Relaxed structures from a DFT study of Ti(HN(CH3)2)N adsorbed on N/Ti-terminated TiN(100)

They can include metastable forms and reference structures, such as a clean host or a free molecule. Learned potentials proposed many of the starting structures, and made any amorphous part.

A slab (C2H7N50Ti49), relaxed in rev-vdW-DF2 with the first 48 atoms held:
108
Lattice="10.7848 0 0 -4.148 9.9552 0 0 0 25" pbc="T T F"
N 0.01 0 6
Ti 2.084 0.415 6
N 4.158 0.83 6
Ti 6.232 1.244 6
N 8.306 1.659 6
Ti -0.405 2.074 6
N 1.669 2.489 6
Ti 3.743 2.904 6
N 5.817 3.318 6
Ti 7.891 3.733 6
N -0.82 4.148 6
Ti 1.254 4.563 6
N 3.328 4.978 6
Ti 5.402 5.392 6
N 7.476 5.807 6
Ti -1.234 6.222 6
N 0.84 6.637 6
Ti 2.914 7.052 6
N 4.988 7.466 6
Ti 7.062 7.881 6
N -1.649 8.296 6
Ti 0.425 8.711 6
N 2.499 9.126 6
Ti 4.573 9.54 6
Ti 0.01 0 8.115
N 2.084 0.415 8.115
Ti 4.158 0.83 8.115
N 6.232 1.244 8.115
Ti 8.306 1.659 8.115
N -0.405 2.074 8.115
Ti 1.669 2.489 8.115
N 3.743 2.904 8.115
Ti 5.817 3.318 8.115
N 7.891 3.733 8.115
Ti -0.82 4.148 8.115
N 1.254 4.563 8.115
Ti 3.328 4.978 8.115
N 5.402 5.392 8.115
Ti 7.476 5.807 8.115
N -1.234 6.222 8.115
Ti 0.84 6.637 8.115
N 2.914 7.052 8.115
Ti 4.988 7.466 8.115
N 7.062 7.881 8.115
Ti -1.649 8.296 8.115
N 0.425 8.711 8.115
Ti 2.499 9.126 8.115
N 4.573 9.54 8.115
Ti 2.087 0.417 10.213
N 4.158 0.83 10.235
Ti 6.229 1.245 10.213
N 8.309 1.653 10.241
Ti -0.404 2.08 10.212
N 1.668 2.487 10.239
Ti 3.743 2.913 10.228
N 5.817 3.326 10.248
Ti 7.884 3.752 10.222
N -0.82 4.147 10.237
Ti 1.259 4.561 10.22
Ti -1.247 6.215 10.218
N 0.842 6.64 10.243
Ti 2.95 7.047 10.224
Ti 7.029 7.858 10.221
N -1.654 8.295 10.241
Ti 0.432 8.714 10.211
N 2.5 9.122 10.241
Ti 4.577 9.5 10.217
N -4.138 9.954 10.241
N 3.326 4.98 10.25
Ti 5.394 5.42 10.31
N 7.473 5.808 10.255
N 4.987 7.467 10.275
Ti 0.021 0.004 12.23
Ti 4.148 0.823 12.227
Ti 8.322 1.662 12.224
Ti 1.663 2.471 12.233
Ti 5.842 3.239 12.246
Ti -0.815 4.135 12.232
Ti 0.819 6.649 12.228
Ti -1.641 8.314 12.227
Ti 2.483 9.13 12.231
Ti 3.244 4.956 12.29
Ti 7.555 5.81 12.29
N 2.873 7.066 12.331
N 7.087 7.906 12.335
N 2.083 0.412 12.387
N 6.234 1.24 12.397
N -0.404 2.071 12.384
N 3.735 2.884 12.39
N 7.907 3.718 12.372
N 1.245 4.56 12.401
N 5.399 5.382 12.408
N -1.231 6.224 12.394
N 0.423 8.709 12.382
N 4.569 9.564 12.372
Ti 4.971 7.537 12.586
Ti 5.277 5.454 14.353
N 5.03 7.18 14.439
H 3.939 2.627 15.419
H 5.671 2.52 15.812
H 2.68 4.721 16.092
C 4.702 2.904 16.159
N 4.755 4.38 16.256
C 3.493 4.939 16.797
H 5.514 4.629 16.905
H 3.588 6.028 16.887
H 4.452 2.444 17.132
H 3.247 4.493 17.777

A slab (C2H7N50Ti49), relaxed in rev-vdW-DF2 with the first 48 atoms held:
108
Lattice="10.7848 0 0 -4.148 9.9552 0 0 0 25" pbc="T T F"
N 0.01 0 6
Ti 2.084 0.415 6
N 4.158 0.83 6
Ti 6.232 1.244 6
N 8.306 1.659 6
Ti -0.405 2.074 6
N 1.669 2.489 6
Ti 3.743 2.904 6
N 5.817 3.318 6
Ti 7.891 3.733 6
N -0.82 4.148 6
Ti 1.254 4.563 6
N 3.328 4.978 6
Ti 5.402 5.392 6
N 7.476 5.807 6
Ti -1.234 6.222 6
N 0.84 6.637 6
Ti 2.914 7.052 6
N 4.988 7.466 6
Ti 7.062 7.881 6
N -1.649 8.296 6
Ti 0.425 8.711 6
N 2.499 9.126 6
Ti 4.573 9.54 6
Ti 0.01 0 8.115
N 2.084 0.415 8.115
Ti 4.158 0.83 8.115
N 6.232 1.244 8.115
Ti 8.306 1.659 8.115
N -0.405 2.074 8.115
Ti 1.669 2.489 8.115
N 3.743 2.904 8.115
Ti 5.817 3.318 8.115
N 7.891 3.733 8.115
Ti -0.82 4.148 8.115
N 1.254 4.563 8.115
Ti 3.328 4.978 8.115
N 5.402 5.392 8.115
Ti 7.476 5.807 8.115
N -1.234 6.222 8.115
Ti 0.84 6.637 8.115
N 2.914 7.052 8.115
Ti 4.988 7.466 8.115
N 7.062 7.881 8.115
Ti -1.649 8.296 8.115
N 0.425 8.711 8.115
Ti 2.499 9.126 8.115
N 4.573 9.54 8.115
Ti 2.08 0.416 10.222
N 4.159 0.83 10.238
Ti 6.24 1.223 10.227
N 8.307 1.651 10.247
Ti -0.403 2.067 10.223
N 1.671 2.49 10.238
Ti 3.742 2.895 10.211
N 5.814 3.323 10.241
Ti 7.894 3.734 10.215
N -0.82 4.148 10.235
Ti 1.25 4.56 10.212
N 3.328 4.978 10.24
Ti 5.399 5.433 10.217
N 7.474 5.811 10.242
Ti -1.243 6.219 10.211
N 0.843 6.637 10.241
Ti 2.944 7.075 10.221
Ti 7.024 7.886 10.225
N -1.654 8.293 10.244
Ti 0.437 8.718 10.218
N 2.501 9.123 10.25
N 4.989 7.465 10.275
Ti 4.575 9.511 10.31
N -4.137 9.954 10.256
Ti 4.149 0.842 12.233
Ti 8.297 1.742 12.245
Ti 1.673 2.506 12.233
Ti 5.802 3.315 12.223
Ti -0.808 4.154 12.228
Ti 3.316 4.972 12.229
Ti 7.491 5.802 12.232
Ti 0.828 6.616 12.226
Ti -1.635 8.285 12.229
Ti 0.088 0.031 12.292
N 2.884 7.019 12.329
N 7.096 7.87 12.336
Ti 2.417 9.114 12.292
N 2.09 0.418 12.396
N 6.22 1.259 12.388
N -0.394 2.095 12.374
N 3.744 2.905 12.384
N 7.891 3.739 12.399
N 1.255 4.566 12.384
N 5.405 5.366 12.373
N -1.235 6.224 12.381
N 0.418 8.706 12.399
N 4.572 9.55 12.408
Ti 5.005 7.393 12.584
N 4.914 7.743 14.438
Ti 4.513 9.44 14.352
H 6.394 1.607 15.479
H 7.968 2.395 15.738
C 7.251 1.679 16.163
N 7.884 0.346 16.275
H 1.962 9.159 16.271
H 8.722 0.441 16.866
C 2.833 9.316 16.92
H 3.36 8.36 17.029
H 6.903 2.046 17.145
H 2.487 9.677 17.905

A slab (C2H7N50Ti49), relaxed in rev-vdW-DF2 with the first 48 atoms held:
108
Lattice="10.7848 0 0 -4.148 9.9552 0 0 0 25" pbc="T T F"
N 0.01 0 6
Ti 2.084 0.415 6
N 4.158 0.83 6
Ti 6.232 1.244 6
N 8.306 1.659 6
Ti -0.405 2.074 6
N 1.669 2.489 6
Ti 3.743 2.904 6
N 5.817 3.318 6
Ti 7.891 3.733 6
N -0.82 4.148 6
Ti 1.254 4.563 6
N 3.328 4.978 6
Ti 5.402 5.392 6
N 7.476 5.807 6
Ti -1.234 6.222 6
N 0.84 6.637 6
Ti 2.914 7.052 6
N 4.988 7.466 6
Ti 7.062 7.881 6
N -1.649 8.296 6
Ti 0.425 8.711 6
N 2.499 9.126 6
Ti 4.573 9.54 6
Ti 0.01 0 8.115
N 2.084 0.415 8.115
Ti 4.158 0.83 8.115
N 6.232 1.244 8.115
Ti 8.306 1.659 8.115
N -0.405 2.074 8.115
Ti 1.669 2.489 8.115
N 3.743 2.904 8.115
Ti 5.817 3.318 8.115
N 7.891 3.733 8.115
Ti -0.82 4.148 8.115
N 1.254 4.563 8.115
Ti 3.328 4.978 8.115
N 5.402 5.392 8.115
Ti 7.476 5.807 8.115
N -1.234 6.222 8.115
Ti 0.84 6.637 8.115
N 2.914 7.052 8.115
Ti 4.988 7.466 8.115
N 7.062 7.881 8.115
Ti -1.649 8.296 8.115
N 0.425 8.711 8.115
Ti 2.499 9.126 8.115
N 4.573 9.54 8.115
Ti 2.084 0.425 10.227
N 4.158 0.838 10.248
Ti 6.225 1.264 10.222
N 8.306 1.659 10.237
Ti -0.4 2.073 10.221
Ti 7.878 3.726 10.218
N -0.817 4.151 10.243
Ti 1.291 4.558 10.224
Ti 5.37 5.369 10.221
N 7.472 5.807 10.241
Ti -1.227 6.225 10.211
N 0.841 6.633 10.241
Ti 2.918 7.011 10.217
N 4.988 7.465 10.241
Ti 7.065 7.884 10.213
N -1.649 8.297 10.235
Ti 0.422 8.711 10.213
N 2.502 9.12 10.241
Ti 4.574 9.547 10.212
N -4.14 9.954 10.239
N 1.667 2.491 10.251
Ti 3.735 2.932 10.31
N 5.814 3.319 10.255
N 3.328 4.979 10.275
Ti 4.181 0.75 12.246
Ti 8.311 1.646 12.232
Ti -0.839 4.16 12.228
Ti 7.485 5.826 12.227
Ti 0.824 6.641 12.231
Ti 4.999 7.472 12.23
Ti -1.66 8.29 12.227
Ti 2.515 9.129 12.224
Ti 6.641 9.938 12.233
Ti 1.586 2.467 12.292
Ti 5.896 3.321 12.291
N 1.214 4.578 12.331
N 5.429 5.418 12.333
N 2.076 0.395 12.389
N 6.247 1.229 12.373
N -0.414 2.072 12.4
N 3.74 2.893 12.408
N 7.895 3.736 12.394
N -1.236 6.221 12.382
N 2.91 7.076 12.372
N 7.061 7.879 12.386
N 0.427 8.706 12.398
N 4.573 9.538 12.384
Ti 3.312 5.05 12.585
Ti 3.639 2.972 14.354
N 3.376 4.695 14.438
H 2.319 0.172 15.516
H 4.074 0.015 15.765
C 3.148 0.424 16.192
N 3.252 1.897 16.289
H 1.183 2.311 16.312
H 4.077 2.12 16.865
C 2.062 2.491 16.945
H 2.203 3.575 17.04
H -1.182 9.921 17.181
H 1.888 2.041 17.938

A slab (C2H7N50Ti49), relaxed in rev-vdW-DF2 with the first 48 atoms held:
108
Lattice="10.7848 0 0 -4.148 9.9552 0 0 0 25" pbc="T T F"
N 0.01 0 6
Ti 2.084 0.415 6
N 4.158 0.83 6
Ti 6.232 1.244 6
N 8.306 1.659 6
Ti -0.405 2.074 6
N 1.669 2.489 6
Ti 3.743 2.904 6
N 5.817 3.318 6
Ti 7.891 3.733 6
N -0.82 4.148 6
Ti 1.254 4.563 6
N 3.328 4.978 6
Ti 5.402 5.392 6
N 7.476 5.807 6
Ti -1.234 6.222 6
N 0.84 6.637 6
Ti 2.914 7.052 6
N 4.988 7.466 6
Ti 7.062 7.881 6
N -1.649 8.296 6
Ti 0.425 8.711 6
N 2.499 9.126 6
Ti 4.573 9.54 6
Ti 0.01 0 8.115
N 2.084 0.415 8.115
Ti 4.158 0.83 8.115
N 6.232 1.244 8.115
Ti 8.306 1.659 8.115
N -0.405 2.074 8.115
Ti 1.669 2.489 8.115
N 3.743 2.904 8.115
Ti 5.817 3.318 8.115
N 7.891 3.733 8.115
Ti -0.82 4.148 8.115
N 1.254 4.563 8.115
Ti 3.328 4.978 8.115
N 5.402 5.392 8.115
Ti 7.476 5.807 8.115
N -1.234 6.222 8.115
Ti 0.84 6.637 8.115
N 2.914 7.052 8.115
Ti 4.988 7.466 8.115
N 7.062 7.881 8.115
Ti -1.649 8.296 8.115
N 0.425 8.711 8.115
Ti 2.499 9.126 8.115
N 4.573 9.54 8.115
N 0.009 0.003 10.241
Ti 2.086 0.428 10.218
N 4.158 0.83 10.238
Ti 6.224 1.24 10.211
N 8.306 1.659 10.24
Ti -0.395 2.111 10.221
N 1.666 2.49 10.249
Ti 3.72 2.903 10.227
N 5.823 3.318 10.241
Ti 7.93 3.745 10.217
N 3.321 4.975 10.247
Ti 5.402 5.395 10.215
N 7.481 5.806 10.242
Ti -1.216 6.189 10.225
Ti 2.907 7.05 10.223
N 4.988 7.466 10.235
Ti 7.062 7.872 10.211
N -1.65 8.29 10.244
Ti 0.428 8.708 10.222
N 2.499 9.128 10.238
Ti 4.571 9.535 10.212
N -0.821 4.149 10.275
Ti 1.227 4.553 10.31
N 0.838 6.637 10.256
Ti 4.173 0.825 12.233
Ti 8.306 1.646 12.229
Ti 5.82 3.303 12.223
Ti 3.408 5.002 12.246
Ti 7.466 5.819 12.232
Ti 4.989 7.479 12.228
Ti -1.665 8.304 12.229
Ti 2.514 9.136 12.232
Ti 6.632 9.936 12.226
N -0.423 2.034 12.328
Ti 1.689 2.408 12.291
N -1.257 6.249 12.336
Ti 0.839 6.72 12.291
N 2.083 0.406 12.399
N 6.234 1.246 12.384
N 3.761 2.897 12.389
N 7.866 3.725 12.373
N 1.264 4.565 12.409
N 5.408 5.394 12.399
N 2.929 7.07 12.373
N 7.064 7.881 12.381
N 0.426 8.717 12.396
N 4.575 9.542 12.384
Ti -0.893 4.136 12.585
N -0.535 4.185 14.438
Ti 1.188 4.453 14.353
H 3.986 3.069 15.428
H 4.155 4.811 15.751
C 3.746 3.869 16.142
H 1.851 1.91 16.186
N 2.274 3.976 16.26
C 1.682 2.757 16.864
H 2.062 4.77 16.881
H 0.6 2.897 16.976
H 4.214 3.641 17.117
H 2.143 2.532 17.842

A slab (C2H7N50Ti49), relaxed in rev-vdW-DF2 with the first 48 atoms held:
108
Lattice="10.7848 0 0 -4.148 9.9552 0 0 0 25" pbc="T T F"
N 0.01 0 6
Ti 2.084 0.415 6
N 4.158 0.83 6
Ti 6.232 1.244 6
N 8.306 1.659 6
Ti -0.405 2.074 6
N 1.669 2.489 6
Ti 3.743 2.904 6
N 5.817 3.318 6
Ti 7.891 3.733 6
N -0.82 4.148 6
Ti 1.254 4.563 6
N 3.328 4.978 6
Ti 5.402 5.392 6
N 7.476 5.807 6
Ti -1.234 6.222 6
N 0.84 6.637 6
Ti 2.914 7.052 6
N 4.988 7.466 6
Ti 7.062 7.881 6
N -1.649 8.296 6
Ti 0.425 8.711 6
N 2.499 9.126 6
Ti 4.573 9.54 6
Ti 0.01 0 8.115
N 2.084 0.415 8.115
Ti 4.158 0.83 8.115
N 6.232 1.244 8.115
Ti 8.306 1.659 8.115
N -0.405 2.074 8.115
Ti 1.669 2.489 8.115
N 3.743 2.904 8.115
Ti 5.817 3.318 8.115
N 7.891 3.733 8.115
Ti -0.82 4.148 8.115
N 1.254 4.563 8.115
Ti 3.328 4.978 8.115
N 5.402 5.392 8.115
Ti 7.476 5.807 8.115
N -1.234 6.222 8.115
Ti 0.84 6.637 8.115
N 2.914 7.052 8.115
Ti 4.988 7.466 8.115
N 7.062 7.881 8.115
Ti -1.649 8.296 8.115
N 0.425 8.711 8.115
Ti 2.499 9.126 8.115
N 4.573 9.54 8.115
N 0.01 0 10.24
Ti 2.088 0.418 10.212
N 4.158 0.83 10.235
Ti 6.229 1.244 10.215
N 8.309 1.654 10.241
Ti -0.404 2.083 10.211
N 1.667 2.488 10.238
Ti 3.742 2.911 10.223
N 5.816 3.326 10.247
Ti 7.883 3.755 10.227
N -0.82 4.147 10.238
Ti 1.258 4.561 10.222
N 7.474 5.81 10.249
Ti -1.246 6.215 10.218
N 0.844 6.64 10.244
Ti 2.951 7.048 10.225
Ti 7.031 7.858 10.221
N -1.652 8.296 10.241
Ti 0.434 8.714 10.211
N 2.501 9.121 10.241
Ti 4.577 9.5 10.217
N 3.327 4.979 10.256
Ti 5.401 5.422 10.31
N 4.987 7.467 10.275
Ti 0.022 0.005 12.229
Ti 4.147 0.823 12.228
Ti 8.321 1.663 12.223
Ti 1.665 2.471 12.232
Ti 5.826 3.236 12.246
Ti -0.81 4.136 12.233
Ti 0.826 6.648 12.229
Ti -1.637 8.317 12.226
Ti 2.484 9.131 12.232
Ti 3.251 4.947 12.291
Ti 7.558 5.82 12.291
N 2.88 7.062 12.336
N 7.092 7.914 12.328
N 2.083 0.412 12.385
N 6.233 1.239 12.398
N -0.406 2.072 12.384
N 3.732 2.883 12.373
N 7.904 3.719 12.389
N 1.249 4.56 12.396
N 5.404 5.383 12.409
N -1.227 6.227 12.399
N 0.425 8.709 12.381
N 4.57 9.566 12.373
Ti 4.971 7.539 12.584
Ti 5.475 5.497 14.353
N 5.062 7.191 14.438
H 7.813 3.437 15.444
H 6.264 2.622 15.765
C 6.979 3.36 16.156
H 8.073 5.856 16.189
N 6.322 4.681 16.266
H 5.505 4.579 16.885
C 7.224 5.694 16.866
H 6.684 6.643 16.973
H 7.364 3.016 17.133
H 7.605 5.359 17.847
